Relaxed surfaces of GaCu3 (I4/mmm)

Miller indices refer to the conventional cell with roughly a = 3.6 Å, c = 7.4 Å. A slab's termination, or an adsorbate's site, needn't be the most stable one. Unless it was free, the lattice is the bulk crystal's, which may come from another functional.

A (112) slab (12 Cu and 4 Ga atoms), relaxed in RPBE:
16
Lattice="4.5969 0 0 0 5.2801 0 0 0 20.6237" pbc="T T F"
Ga 0.012 0 6.9
Cu 2.302 1.309 7.103
Cu 0.019 2.64 7.071
Cu 2.302 3.972 7.103
Cu 0.779 1.303 9.238
Ga 3.09 2.64 9.205
Cu 0.779 3.977 9.238
Cu 3.084 0 9.262
Ga 1.555 0 11.419
Cu 3.866 1.337 11.386
Cu 1.561 2.64 11.362
Cu 3.866 3.943 11.386
Cu 2.343 1.332 13.521
Cu 2.343 3.949 13.521
Cu 0.029 0 13.553
Ga 0.037 2.64 13.724

A (112) slab with H added as an adsorbate (24 Cu, 8 Ga and 1 H atoms), relaxed in RPBE with the first 16 atoms held:
33
Lattice="4.5969 5.2801 0 -4.5969 5.2801 0 0 0 20.6237" pbc="T T F"
Ga -4.585 5.28 5.65
Ga 0.012 5.28 5.65
Cu 0.019 2.64 5.821
Cu 0.019 7.92 5.821
Cu -2.295 3.972 5.853
Cu 2.302 3.972 5.853
Cu -2.295 6.589 5.853
Cu 2.302 6.589 5.853
Cu 0.779 1.303 7.988
Ga -1.507 2.64 7.955
Cu 0.779 3.977 7.988
Cu -1.513 5.28 8.012
Cu 3.084 5.28 8.012
Cu 0.779 6.583 7.988
Ga -1.507 7.92 7.955
Cu 0.779 9.258 7.988
Cu -0.709 1.319 10.146
Cu 1.562 2.63 10.135
Cu -0.758 3.948 10.138
Ga -3.048 5.28 10.117
Ga 1.552 5.28 10.146
Cu -0.758 6.612 10.138
Cu 1.562 7.93 10.135
Cu -0.709 9.242 10.146
Cu 2.348 3.948 12.256
Cu -2.293 3.959 12.316
Cu 0.039 5.28 12.278
Cu -2.293 6.601 12.316
Cu 2.348 6.612 12.256
Ga -0.004 2.678 12.42
Cu -4.58 5.28 12.401
Ga -0.004 7.883 12.42
H -3.006 5.28 13.209

A (112) slab with H added as an adsorbate (24 Cu, 8 Ga and 1 H atoms), relaxed in RPBE with the first 16 atoms held:
33
Lattice="4.5969 5.2801 0 -4.5969 5.2801 0 0 0 20.6237" pbc="T T F"
Ga -4.585 5.28 5.65
Ga 0.012 5.28 5.65
Cu 0.019 2.64 5.821
Cu 0.019 7.92 5.821
Cu -2.295 3.972 5.853
Cu 2.302 3.972 5.853
Cu -2.295 6.589 5.853
Cu 2.302 6.589 5.853
Cu 0.779 1.303 7.988
Ga -1.507 2.64 7.955
Cu 0.779 3.977 7.988
Cu -1.513 5.28 8.012
Cu 3.084 5.28 8.012
Cu 0.779 6.583 7.988
Ga -1.507 7.92 7.955
Cu 0.779 9.258 7.988
Cu -0.712 1.342 10.124
Cu 1.575 2.679 10.127
Cu -0.746 3.952 10.113
Cu -0.746 6.608 10.113
Cu 1.575 7.881 10.127
Cu -0.712 9.218 10.124
Ga -3.072 5.28 10.19
Ga 1.571 5.28 10.158
Cu -2.28 3.949 12.266
Cu 2.348 3.942 12.321
Cu -0.013 5.279 12.272
Cu -2.28 6.611 12.267
Cu 2.348 6.617 12.321
Ga 0.048 2.673 12.42
Cu -4.583 5.28 12.393
Ga 0.048 7.886 12.42
H 3.016 5.28 13.197

A (112) slab with S added as an adsorbate (24 Cu, 8 Ga and 1 S atoms), relaxed in RPBE with the first 16 atoms held:
33
Lattice="4.5969 5.2801 0 -4.5969 5.2801 0 0 0 20.6237" pbc="T T F"
Ga -4.585 5.28 5.65
Ga 0.012 5.28 5.65
Cu 0.019 2.64 5.821
Cu 0.019 7.92 5.821
Cu -2.295 3.972 5.853
Cu 2.302 3.972 5.853
Cu -2.295 6.589 5.853
Cu 2.302 6.589 5.853
Cu 0.779 1.303 7.988
Ga -1.507 2.64 7.955
Cu 0.779 3.977 7.988
Cu -1.513 5.28 8.012
Cu 3.084 5.28 8.012
Cu 0.779 6.583 7.988
Ga -1.507 7.92 7.955
Cu 0.779 9.258 7.988
Cu -0.716 1.34 10.149
Cu 1.589 2.677 10.129
Cu -0.729 3.961 10.108
Cu -0.729 6.6 10.108
Cu 1.589 7.883 10.129
Cu -0.716 9.22 10.149
Ga -3.081 5.28 10.175
Ga 1.586 5.28 10.156
Cu -2.226 3.972 12.244
Cu -2.226 6.589 12.244
Cu 2.32 3.872 12.335
Cu 0.013 5.28 12.291
Cu 2.32 6.688 12.335
Ga 0.059 2.667 12.385
Cu -4.465 5.28 12.429
Ga 0.059 7.893 12.385
S 3.024 5.28 13.934

A (112) slab with S added as an adsorbate (24 Cu, 8 Ga and 1 S atoms), relaxed in RPBE with the first 16 atoms held:
33
Lattice="4.5969 5.2801 0 -4.5969 5.2801 0 0 0 20.6237" pbc="T T F"
Ga -4.585 5.28 5.65
Ga 0.012 5.28 5.65
Cu 0.019 2.64 5.821
Cu 0.019 7.92 5.821
Cu -2.295 3.972 5.853
Cu 2.302 3.972 5.853
Cu -2.295 6.589 5.853
Cu 2.302 6.589 5.853
Cu 0.779 1.303 7.988
Ga -1.507 2.64 7.955
Cu 0.779 3.977 7.988
Cu -1.513 5.28 8.012
Cu 3.084 5.28 8.012
Cu 0.779 6.583 7.988
Ga -1.507 7.92 7.955
Cu 0.779 9.258 7.988
Cu 1.541 2.644 10.143
Cu -0.731 3.946 10.124
Ga 1.55 5.302 10.124
Cu 1.563 7.933 10.083
Cu -0.71 1.341 10.167
Ga -3.051 5.297 10.165
Cu -0.767 6.617 10.151
Cu -0.714 9.253 10.162
Cu -2.259 3.929 12.24
Cu 2.335 3.986 12.213
Cu 2.318 6.617 12.227
Cu 0.075 5.291 12.291
Cu -2.139 6.596 12.331
Ga 0.057 7.888 12.409
Cu -0.004 10.462 12.378
Ga -0.035 2.805 12.556
S 0.898 1.23 13.984
